Relaxed surfaces of AgZn3 (Pm-3m)

Miller indices refer to the conventional cell with roughly a = 3.9 Å. A slab's termination, or an adsorbate's site, needn't be the most stable one. Unless it was free, the lattice is the bulk crystal's, which may come from another functional.

A (111) slab (7 Ag and 21 Zn atoms), relaxed in r2SCAN:
28
Lattice="5.51 0 0 2.755 4.7718 0 0 0 27.8966" pbc="T T F"
Zn 2.755 0.009 7.009
Zn 1.385 2.381 7.009
Zn 4.125 2.381 7.009
Ag 0 0 7.083
Zn 1.378 0.796 9.367
Zn 4.132 0.796 9.367
Zn 2.755 3.18 9.367
Ag 5.51 3.181 9.452
Ag 2.755 1.591 11.696
Zn 5.51 1.585 11.677
Zn 4.127 3.979 11.677
Zn 6.893 3.979 11.677
Ag 0 0 13.948
Zn 2.755 0 13.948
Zn 1.377 2.386 13.948
Zn 4.132 2.386 13.948
Zn 1.372 0.792 16.219
Zn 4.138 0.792 16.219
Zn 2.755 3.187 16.219
Ag 5.51 3.181 16.201
Ag 2.755 1.591 18.445
Zn 5.51 1.592 18.53
Zn 4.133 3.976 18.53
Zn 6.887 3.976 18.53
Ag 0 0 20.814
Zn 4.14 2.39 20.888
Zn 6.88 2.39 20.888
Zn 5.51 4.763 20.888

A (221) slab (16 Ag and 48 Zn atoms), relaxed in r2SCAN:
64
Lattice="5.51 0 0 0 16.5299 0 0 0 24.7897" pbc="T T F"
Zn 1.293 1.068 7.298
Zn 4.216 1.068 7.298
Zn 0 15.354 7.652
Ag 2.755 15.453 7.798
Zn 2.755 7.025 7.884
Ag 0 7.08 7.862
Zn 1.381 4.863 8.215
Zn 4.129 4.863 8.215
Zn 1.383 13.223 8.279
Zn 4.127 13.223 8.279
Zn 0 2.727 8.881
Zn 2.755 11.103 8.883
Ag 2.755 2.669 8.966
Ag 0 11.063 8.989
Zn 1.407 8.794 9.355
Zn 4.103 8.794 9.355
Zn 1.377 0.389 9.892
Zn 4.133 0.389 9.892
Zn 0 6.474 10.44
Ag 0 14.627 10.487
Zn 2.755 14.608 10.457
Ag 2.755 6.441 10.567
Zn 1.372 4.12 10.945
Zn 4.138 4.12 10.945
Zn 1.393 12.403 11.108
Zn 4.117 12.403 11.108
Ag 2.755 10.058 11.51
Zn 0 10.093 11.565
Zn 2.755 1.899 11.698
Ag 0 1.89 11.787
Zn 1.356 7.879 12.339
Zn 4.154 7.879 12.339
Zn 1.356 15.998 12.45
Zn 4.154 15.998 12.45
Ag 0 5.456 13.002
Zn 2.755 5.448 13.092
Zn 0 13.783 13.224
Ag 2.755 13.818 13.28
Zn 1.393 11.473 13.682
Zn 4.117 11.473 13.682
Zn 1.372 3.227 13.845
Zn 4.138 3.227 13.845
Ag 2.755 0.906 14.223
Zn 0 0.872 14.35
Ag 0 9.249 14.303
Zn 2.755 9.268 14.333
Zn 1.377 6.958 14.897
Zn 4.133 6.958 14.897
Zn 1.407 15.082 15.434
Zn 4.103 15.082 15.434
Ag 2.755 4.677 15.824
Ag 0 12.813 15.801
Zn 0 4.619 15.908
Zn 2.755 12.773 15.906
Zn 1.383 10.653 16.511
Zn 4.127 10.653 16.511
Zn 1.381 2.483 16.574
Zn 4.129 2.483 16.574
Ag 0 0.266 16.928
Zn 2.755 0.321 16.906
Ag 2.755 8.424 16.992
Zn 0 8.523 17.137
Zn 1.293 6.278 17.492
Zn 4.216 6.278 17.492

A (211) slab (14 Ag and 42 Zn atoms), relaxed in r2SCAN with the first 20 atoms held:
56
Lattice="5.51 0 0 0 13.4966 0 0 0 25.5341" pbc="T T F"
Ag 0 4.499 11.176
Zn 2.755 4.499 11.176
Ag 0 11.247 11.176
Zn 2.755 11.247 11.176
Zn 1.377 0 11.972
Zn 4.132 0 11.972
Zn 1.377 6.748 11.972
Zn 4.132 6.748 11.972
Zn 0 2.249 12.767
Ag 2.755 2.249 12.767
Zn 0 8.998 12.767
Ag 2.755 8.998 12.767
Zn 1.377 4.499 13.562
Zn 4.132 4.499 13.562
Zn 1.377 11.247 13.562
Zn 4.132 11.247 13.562
Ag 0 0 14.358
Zn 2.755 0 14.358
Ag 0 6.748 14.358
Zn 2.755 6.748 14.358
Zn 1.397 0.88 7.443
Zn 4.113 0.88 7.443
Ag 0 3.05 7.636
Zn 2.755 3.042 7.682
Zn 1.34 11.848 8.126
Zn 4.17 11.848 8.126
Ag 0 9.622 8.302
Zn 2.755 9.785 8.408
Zn 1.394 4.974 8.693
Zn 4.116 4.974 8.693
Ag 2.755 7.091 9.388
Zn 0 6.991 9.472
Ag 2.755 0.081 9.693
Zn 0 0.181 9.659
Zn 1.384 2.423 10.112
Zn 4.126 2.423 10.112
Zn 1.36 9.044 10.471
Zn 4.15 9.044 10.471
Zn 1.36 8.952 15.063
Zn 4.15 8.952 15.063
Zn 1.384 2.076 15.422
Zn 4.126 2.076 15.422
Ag 2.755 4.418 15.841
Zn 0 4.318 15.875
Ag 2.755 10.904 16.146
Zn 0 11.004 16.063
Zn 1.394 13.021 16.841
Zn 4.116 13.021 16.841
Zn 2.755 8.21 17.127
Ag 0 8.374 17.232
Zn 1.34 6.147 17.409
Zn 4.17 6.147 17.409
Ag 0 1.448 17.898
Zn 2.755 1.456 17.852
Zn 1.397 3.618 18.091
Zn 4.113 3.618 18.091

A (110) slab (12 Ag and 36 Zn atoms), relaxed in r2SCAN:
48
Lattice="5.51 0 0 0 7.7922 0 0 0 30.9299" pbc="T T F"
Ag 0 0 7.298
Zn 2.755 0 7.363
Zn 1.382 1.959 8.403
Zn 4.127 1.959 8.403
Zn 1.382 5.833 8.403
Zn 4.127 5.833 8.403
Zn 0 3.896 9.543
Ag 2.755 3.896 9.675
Zn 0 0 9.992
Ag 2.755 0 10.148
Zn 1.369 2.029 11.251
Zn 4.141 2.029 11.251
Zn 1.369 5.764 11.251
Zn 4.141 5.764 11.251
Zn 2.755 3.896 12.649
Ag 0 0 12.713
Ag 0 3.896 12.654
Zn 2.755 0 12.766
Zn 1.376 1.972 14.075
Zn 4.134 1.972 14.075
Zn 1.376 5.82 14.075
Zn 4.134 5.82 14.075
Zn 0 0 15.46
Ag 2.755 0 15.454
Zn 0 3.896 15.47
Ag 2.755 3.896 15.476
Zn 1.376 1.924 16.855
Zn 4.134 1.924 16.855
Zn 1.376 5.869 16.855
Zn 4.134 5.869 16.855
Ag 0 3.896 18.217
Zn 2.755 3.896 18.164
Ag 0 0 18.276
Zn 2.755 0 18.281
Zn 1.369 1.867 19.679
Zn 4.141 1.867 19.679
Zn 1.369 5.925 19.679
Zn 4.141 5.925 19.679
Ag 2.755 3.896 20.782
Zn 0 3.896 20.938
Ag 2.755 0 21.255
Zn 0 0 21.387
Zn 1.382 1.937 22.527
Zn 4.127 1.937 22.527
Zn 1.382 5.855 22.527
Zn 4.127 5.855 22.527
Ag 0 3.896 23.631
Zn 2.755 3.896 23.567
